Relaxed surfaces of SrTeO4 (Pbcn)

Miller indices refer to the conventional cell with roughly a = 5.6 Å, b = 13.2 Å, c = 5.0 Å. A slab's termination, or an adsorbate's site, needn't be the most stable one. Unless it was free, the lattice is the bulk crystal's, which may come from another functional.

A (101) slab (48 O, 12 Sr and 12 Te atoms), relaxed in r2SCAN+rVV10:
72
Lattice="7.4829 0 0 0 13.1095 0 0 0 27.1811" pbc="T T F"
O 6.084 2.442 7.969
O 1.091 0.964 8.219
O 2.121 4.544 8.414
O 4.88 6.531 8.726
Sr 3.232 2.145 8.885
Te 6.961 1.214 9.039
O 2.149 7.224 9.026
Te 3.347 5.649 9.235
Sr 6.69 4.543 9.253
O 5.119 0.487 9.354
O 4.884 10.794 9.424
O 4.307 4.173 9.889
O 7.226 12.598 10.056
O 7.352 2.368 10.41
O 0.3 8.801 10.483
Sr 5.295 8.614 10.564
Te 5.385 12.072 10.616
O 0.383 6.071 10.786
Te 1.66 7.62 10.871
O 3.104 6.211 11.075
Sr 1.367 10.99 11.062
O 3.178 2.01 11.306
O 2.879 8.954 11.262
O 3.515 12.363 11.285
O 6.094 10.842 11.832
O 5.586 0.392 12.052
O 6.225 4.441 12.21
Sr 3.746 4.259 12.522
Te 3.734 0.782 12.556
O 6.087 7.139 12.6
Te 0.028 5.689 12.692
O 1.309 7.231 12.775
Sr 7.286 2.212 12.865
O 1.297 4.389 13.018
O 1.848 0.572 13.158
O 1.338 11.006 13.479
O 4.386 2.104 13.702
O 3.876 12.537 14.023
O 4.427 8.721 14.163
Sr 5.921 10.898 14.316
O 4.415 5.879 14.406
Te 5.696 7.42 14.489
O 7.12 5.97 14.581
Te 1.99 12.327 14.625
Sr 1.978 8.85 14.659
O 6.981 8.668 14.971
O 0.138 12.718 15.129
O 7.113 2.268 15.349
O 2.209 0.747 15.896
O 2.844 4.155 15.919
O 2.546 11.099 15.875
Sr 4.357 2.119 16.12
O 2.62 6.899 16.106
Te 4.064 5.49 16.31
O 5.341 7.039 16.395
Te 0.339 1.037 16.565
Sr 0.429 4.496 16.617
O 5.424 4.309 16.698
O 5.854 10.741 16.771
O 5.981 0.511 17.125
O 1.417 8.937 17.292
O 0.84 2.316 17.757
O 0.605 12.622 17.827
Te 2.377 7.46 17.946
Sr 6.517 8.566 17.928
Te 6.245 11.896 18.142
O 3.575 5.886 18.155
Sr 2.492 10.965 18.296
O 0.844 6.578 18.455
O 3.603 8.565 18.767
O 4.633 12.145 18.962
O 7.122 10.668 19.212

A (111) slab (48 O, 12 Sr and 12 Te atoms), relaxed in r2SCAN+rVV10 with the first 24 atoms held:
72
Lattice="7.4829 0 0 3.345 13.6272 0 0 0 25.5384" pbc="T T F"
O 3.196 0.159 11.279
O 8.902 12.011 11.543
O 7.741 4.008 11.683
O 3 3.985 11.764
O 4.869 9.067 11.873
Te 1.629 5.41 12.125
O 7.826 6.734 12.118
Te 7.043 12.224 12.125
Sr 5.371 6.628 12.47
O 5.184 11.737 12.508
Sr 3.302 13.442 12.47
O 6.153 2.015 12.713
O 2.915 6.534 12.826
O 7.23 10.439 13.031
Sr 3.698 1.92 13.068
Sr 9.112 8.734 13.068
O 1.243 1.814 13.42
Te 7.44 3.138 13.414
Te 5.371 9.952 13.414
O 7.545 13.109 13.665
O 6.069 4.564 13.775
O 1.328 4.541 13.855
O 3.511 10.165 13.995
O 5.872 8.39 14.259
O 6.386 1.202 7.742
O 4.609 13.138 7.937
O 6.473 5.503 7.968
O 3.716 5.006 8.159
O 8.156 10.011 8.327
O 3.809 7.707 8.372
Te 5.067 6.39 8.738
Te 10.437 13.42 8.676
Sr 3.229 0.757 8.916
O 8.554 12.752 8.892
Sr 8.603 7.625 8.974
O 1.958 2.996 9.151
Sr 6.953 3.153 9.335
O 3.101 11.509 9.405
O 6.175 7.639 9.594
Sr 4.918 9.779 9.577
O 4.542 2.755 9.83
Te 3.278 4.105 9.814
Te 8.723 10.965 9.788
O 7.471 0.694 10.222
O 1.945 5.585 10.181
O 4.734 5.451 10.382
O 6.85 11.186 10.416
O 9.326 9.419 10.651
O 10.571 12.757 14.887
O 5.564 10.99 15.122
O 4.335 3.097 15.156
O 9.081 7.854 15.317
O 7.123 2.963 15.357
Te 5.791 4.444 15.724
O 4.526 5.794 15.708
Te 3.691 11.21 15.751
O 2.894 0.909 15.944
Sr 7.496 12.397 15.962
O 9.313 10.666 16.133
Sr 2.116 5.396 16.203
O 7.111 5.553 16.387
Sr 0.466 0.923 16.564
Sr 5.84 7.792 16.622
O 3.86 9.423 16.646
Te 4.002 2.158 16.8
Te 9.46 8.756 16.863
O 5.26 0.841 17.166
O 4.258 12.165 17.211
O 5.353 3.543 17.379
O 2.595 3.045 17.57
O 7.805 9.038 17.602
O 2.683 7.347 17.797

A (010) slab (16 O, 4 Sr and 4 Te atoms), relaxed in r2SCAN+rVV10:
24
Lattice="5.003 0 0 0 5.5645 0 0 0 26.3323" pbc="T T F"
O 0.639 1.529 7.721
O 1.862 4.036 7.721
Sr 3.752 0 7.894
Te 1.251 2.782 8.915
O 2.868 1.729 9.332
O 4.637 3.835 9.332
O 0.363 1.744 10.436
O 2.139 3.821 10.436
Te 3.752 2.782 10.814
Sr 1.251 0 12.063
O 3.168 1.574 12.083
O 4.336 3.991 12.083
O 0.667 1.208 14.249
O 1.835 4.356 14.249
Sr 3.752 2.782 14.269
Te 1.251 0 15.519
O 2.864 1.039 15.896
O 4.64 4.526 15.896
O 0.366 1.053 17
O 2.135 4.512 17
Te 3.752 0 17.417
Sr 1.251 2.782 18.439
O 3.141 1.253 18.611
O 4.364 4.311 18.611

A (110) slab (48 O, 12 Sr and 12 Te atoms), relaxed in r2SCAN+rVV10:
72
Lattice="5.003 0 0 0 14.2416 0 0 0 29.5681" pbc="T T F"
O 0.662 4.849 7.965
O 1.839 11.97 7.965
Sr 1.518 7.044 8.419
Sr 0.983 14.165 8.419
O 2.875 3.262 8.574
O 4.629 10.382 8.574
O 0.353 2.222 8.877
O 2.149 9.343 8.877
O 3.224 0.553 9.231
O 4.28 7.674 9.231
Te 1.258 3.923 9.424
Te 1.244 11.044 9.424
Te 3.737 2.202 9.992
Te 3.768 9.323 9.992
O 1.832 5.493 10.289
O 0.67 12.614 10.289
O 4.663 3.883 10.59
O 2.841 11.004 10.59
O 2.115 2.799 10.896
O 0.386 9.92 10.896
Sr 4.003 6.139 11.431
Sr 3.501 13.26 11.431
O 4.409 1.337 11.478
O 3.096 8.458 11.478
O 1.891 0.012 12.987
O 0.611 7.132 12.987
Sr 0.989 2.326 13.105
Sr 1.512 9.447 13.105
O 2.877 5.651 13.626
O 4.628 12.772 13.626
O 0.343 4.606 13.924
O 2.158 11.727 13.924
O 3.173 2.957 14.323
O 4.331 10.078 14.323
Te 1.257 6.315 14.502
Te 1.245 13.435 14.502
Te 3.746 4.556 15.067
Te 3.758 11.677 15.067
O 0.672 0.793 15.246
O 1.83 7.914 15.246
O 4.66 6.265 15.644
O 2.845 13.386 15.644
O 2.126 5.22 15.942
O 0.375 12.341 15.942
Sr 3.491 1.424 16.463
Sr 4.014 8.545 16.463
O 4.392 3.739 16.581
O 3.112 10.859 16.581
O 1.907 2.413 18.09
Sr 1 4.732 18.137
O 0.594 9.534 18.09
Sr 1.502 11.853 18.137
O 4.617 0.951 18.672
O 2.888 8.072 18.672
O 0.34 6.988 18.978
O 2.162 14.109 18.978
O 3.171 5.378 19.279
O 4.333 12.499 19.279
Te 1.235 1.548 19.576
Te 1.266 8.669 19.576
Te 3.745 6.948 20.144
Te 3.759 14.069 20.144
O 0.723 3.197 20.338
O 1.779 10.318 20.338
O 2.854 1.528 20.691
O 4.65 8.649 20.691
O 0.374 0.489 20.994
O 2.128 7.609 20.994
Sr 3.485 3.827 21.149
Sr 4.02 10.947 21.149
O 4.341 6.022 21.603
O 3.164 13.143 21.603

A (010) slab (32 O, 8 Sr and 8 Te atoms), relaxed in r2SCAN+rVV10 with the first 24 atoms held:
48
Lattice="5.003 0 0 0 5.5645 0 0 0 39.4418" pbc="T T F"
O 0.664 1.202 14.255
Sr 3.752 2.782 14.261
O 1.837 4.362 14.255
Te 1.251 0 15.527
O 2.867 1.047 15.891
O 4.638 4.517 15.891
O 0.365 1.047 16.996
O 2.136 4.517 16.996
Te 3.752 0 17.36
O 3.166 1.202 18.632
Sr 1.251 2.782 18.626
O 4.339 4.362 18.632
Sr 3.752 0 20.815
O 0.664 1.58 20.809
O 1.837 3.984 20.809
Te 1.251 2.782 22.081
O 2.867 1.735 22.445
O 4.638 3.83 22.445
O 0.365 1.735 23.551
O 2.136 3.83 23.551
Te 3.752 2.782 23.915
Sr 1.251 0 25.181
O 3.166 1.58 25.187
O 4.339 3.984 25.187
O 0.64 1.529 7.72
O 1.862 4.036 7.72
Sr 3.752 0 7.891
Te 1.251 2.782 8.913
O 2.868 1.73 9.33
O 4.636 3.835 9.33
O 0.363 1.744 10.435
O 2.138 3.821 10.435
Te 3.752 2.782 10.811
Sr 1.251 0 12.067
O 3.168 1.574 12.08
O 4.336 3.991 12.08
O 0.667 1.209 27.362
Sr 3.752 2.782 27.375
O 1.835 4.356 27.362
Te 1.251 0 28.631
O 2.865 1.038 29.006
O 4.64 4.526 29.006
O 0.367 1.053 30.112
O 2.135 4.512 30.112
Te 3.752 0 30.528
Sr 1.251 2.782 31.55
O 3.141 1.254 31.722
O 4.363 4.311 31.722

A (111) slab (80 O, 20 Sr and 20 Te atoms), relaxed in r2SCAN+rVV10 with the first 48 atoms held:
120
Lattice="7.4829 0 0 3.345 13.6272 0 0 0 32.6965" pbc="T T F"
O 2.915 6.534 12.826
O 7.23 10.439 13.031
Sr 3.698 1.92 13.068
Sr 9.112 8.734 13.068
O 1.243 1.814 13.42
Te 7.44 3.138 13.414
Te 5.371 9.952 13.414
O 7.545 13.109 13.665
O 6.069 4.564 13.775
O 1.328 4.541 13.855
O 3.511 10.165 13.995
O 5.872 8.39 14.259
O 3.196 12.77 14.858
O 5.558 10.995 15.122
O 4.396 2.992 15.262
O 7.138 2.969 15.343
O 9.007 8.051 15.453
Te 5.767 4.394 15.704
O 4.481 5.718 15.697
Te 3.698 11.208 15.704
Sr 2.026 5.612 16.049
Sr 7.44 12.426 16.049
O 9.322 10.721 16.087
O 2.808 0.999 16.292
O 7.053 5.518 16.405
Sr 0.353 0.905 16.647
Sr 5.767 7.718 16.647
O 3.885 9.423 16.61
O 5.381 0.799 16.999
Te 4.095 2.123 16.993
Te 9.509 8.936 16.993
O 4.2 12.093 17.244
O 2.724 3.548 17.354
O 5.466 3.525 17.434
O 7.649 9.149 17.575
O 2.527 7.374 17.838
O 7.334 11.755 18.437
O 9.695 9.979 18.701
O 1.051 1.976 18.841
O 3.793 1.954 18.922
O 5.662 7.035 19.032
Te 2.422 3.379 19.283
O 8.619 4.703 19.277
Te 7.836 10.192 19.283
Sr 6.164 4.597 19.629
Sr 4.095 11.41 19.629
O 5.977 9.705 19.666
O 10.291 13.611 19.871
O 6.382 1.186 7.75
O 6.498 5.519 8.011
O 4.608 13.137 7.964
O 3.746 4.993 8.157
O 8.141 9.978 8.317
O 3.812 7.696 8.386
Te 10.429 13.405 8.69
Te 5.071 6.388 8.769
Sr 3.246 0.743 8.895
O 8.546 12.726 8.87
Sr 8.579 7.6 8.991
O 1.966 2.986 9.121
Sr 6.959 3.14 9.317
O 3.089 11.484 9.383
O 6.16 7.637 9.646
Sr 4.904 9.776 9.589
O 4.55 2.742 9.83
Te 3.284 4.088 9.8
Te 8.712 10.941 9.769
O 7.431 0.676 10.246
O 1.961 5.569 10.173
O 4.724 5.436 10.404
O 6.846 11.169 10.408
O 9.311 9.402 10.649
O 3.213 0.156 11.253
O 8.905 11.99 11.511
O 2.966 3.94 11.743
O 7.722 4.01 11.668
O 4.833 9.068 11.887
Te 1.642 5.393 12.114
O 7.853 6.739 12.071
Te 7.056 12.221 12.11
Sr 5.398 6.638 12.49
O 5.184 11.738 12.495
Sr 10.741 13.448 12.522
O 6.132 2.005 12.782
O 3.729 4.512 19.914
Sr 2.466 6.696 20.174
O 8.023 8.406 20.201
Sr 7.809 13.506 20.207
Te 0.737 1.124 20.583
Te 6.151 7.923 20.587
O 5.353 13.405 20.625
O 8.374 11.077 20.809
O 2.14 2.507 21.028
O 6.896 2.577 20.954
O 4.301 8.154 21.185
O 6.649 6.361 21.443
O 3.896 10.742 22.048
O 5.138 1.081 22.292
O 6.361 8.975 22.289
O 0.418 0.948 22.523
O 2.431 5.841 22.451
Te 6.578 2.429 22.897
O 5.312 3.775 22.867
Te 4.495 9.203 22.928
Sr 8.303 10.369 23.107
O 7.046 12.508 23.051
O 2.635 8.66 23.313
Sr 2.903 3.377 23.379
O 7.896 3.531 23.576
Sr 4.628 12.545 23.705
Sr 6.615 5.774 23.802
O 4.66 7.419 23.826
Te 4.791 0.129 23.928
Te 2.778 6.739 24.006
O 9.395 12.448 24.311
O 5.066 10.166 24.38
O 6.116 1.524 24.54
O 3.364 0.998 24.686
O 8.598 7.007 24.733
O 3.479 5.331 24.947

A (101) slab (80 O, 20 Sr and 20 Te atoms), relaxed in r2SCAN+rVV10 with the first 48 atoms held:
120
Lattice="7.4829 0 0 0 13.1095 0 0 0 34.6219" pbc="T T F"
O 4.2 2.189 13.9
O 3.885 12.557 14.019
O 4.481 8.744 14.153
O 4.396 6.002 14.479
Te 5.767 7.472 14.521
Sr 2.026 8.738 14.521
Sr 5.767 10.927 14.521
Te 2.026 12.193 14.521
O 7.138 6.002 14.562
O 7.053 8.744 14.888
O 0.166 12.557 15.022
O 7.334 2.189 15.141
O 2.527 10.921 15.761
O 2.213 0.553 15.879
O 2.808 4.366 16.013
O 2.724 7.108 16.339
Te 0.353 0.917 16.381
Sr 4.095 2.183 16.381
Sr 0.353 4.372 16.381
Te 4.095 5.638 16.381
O 5.466 7.108 16.423
O 5.381 4.366 16.748
O 5.977 0.553 16.882
O 5.662 10.921 17.001
O 0.855 2.189 17.621
O 0.54 12.557 17.74
O 1.136 8.744 17.874
O 1.051 6.002 18.199
Te 2.422 7.472 18.241
Sr 6.164 8.738 18.241
Sr 2.422 10.927 18.241
Te 6.164 12.193 18.241
O 3.793 6.002 18.283
O 3.708 8.744 18.609
O 4.304 12.557 18.743
O 3.989 2.189 18.861
O 6.665 10.921 19.481
O 6.351 0.553 19.6
O 6.946 4.366 19.734
Te 4.491 0.917 20.101
Sr 0.75 2.183 20.101
Sr 4.491 4.372 20.101
Te 0.75 5.638 20.101
O 2.121 7.108 20.143
O 6.862 7.108 20.059
O 2.036 4.366 20.469
O 2.632 0.553 20.603
O 2.317 10.921 20.721
O 6.216 2.431 7.847
O 1.125 0.804 8.221
O 2.117 4.5 8.412
O 4.854 6.547 8.651
Te 7.011 1.234 9
Sr 3.147 2.131 9.006
O 2.107 7.172 8.96
Sr 6.741 4.591 9.052
Te 3.361 5.622 9.193
O 5.169 0.593 9.393
O 4.919 10.915 9.532
O 4.369 4.17 9.82
O 7.247 12.713 10.207
O 0.023 2.476 10.264
O 0.303 8.824 10.421
O 0.318 6.067 10.739
Sr 5.315 8.729 10.662
Te 5.401 12.205 10.729
Te 1.634 7.599 10.79
Sr 1.482 11.02 10.919
O 3.061 6.169 11.021
O 2.881 8.911 11.176
O 3.523 12.537 11.291
O 3.095 2.148 11.435
O 6.026 10.981 11.987
O 5.558 0.599 12.112
O 6.216 4.413 12.262
Sr 3.765 4.347 12.607
O 6.069 7.134 12.604
Te 3.706 0.903 12.653
Sr 7.478 2.231 12.696
Te 7.482 5.699 12.652
O 1.292 7.226 12.694
O 1.302 4.442 13.017
O 1.83 0.52 13.153
O 1.513 10.904 13.299
O 5.003 2.205 21.323
O 4.687 12.589 21.469
O 5.215 8.668 21.605
O 5.225 5.883 21.928
Sr 6.522 10.878 21.926
O 0.448 5.975 22.018
Te 6.518 7.411 21.969
Sr 2.752 8.763 22.015
Te 2.81 12.206 21.968
O 0.301 8.697 22.36
O 0.959 12.511 22.51
O 0.491 2.128 22.635
O 3.422 10.961 23.186
O 2.994 0.572 23.33
O 3.636 4.199 23.446
O 3.455 6.94 23.601
Sr 5.035 2.089 23.703
Te 4.883 5.51 23.832
Te 1.116 0.905 23.893
O 6.199 7.042 23.883
Sr 1.201 4.381 23.96
O 6.214 4.286 24.201
O 6.753 0.396 24.415
O 6.494 10.633 24.358
O 2.148 8.94 24.802
O 1.598 2.195 25.09
O 1.348 12.516 25.229
Te 3.156 7.488 25.429
Sr 7.259 8.518 25.57
Sr 3.37 10.978 25.616
Te 6.989 11.875 25.622
O 4.41 5.937 25.662
O 1.663 6.563 25.971
O 4.4 8.609 26.21
O 5.392 12.305 26.401
O 0.301 10.679 26.775
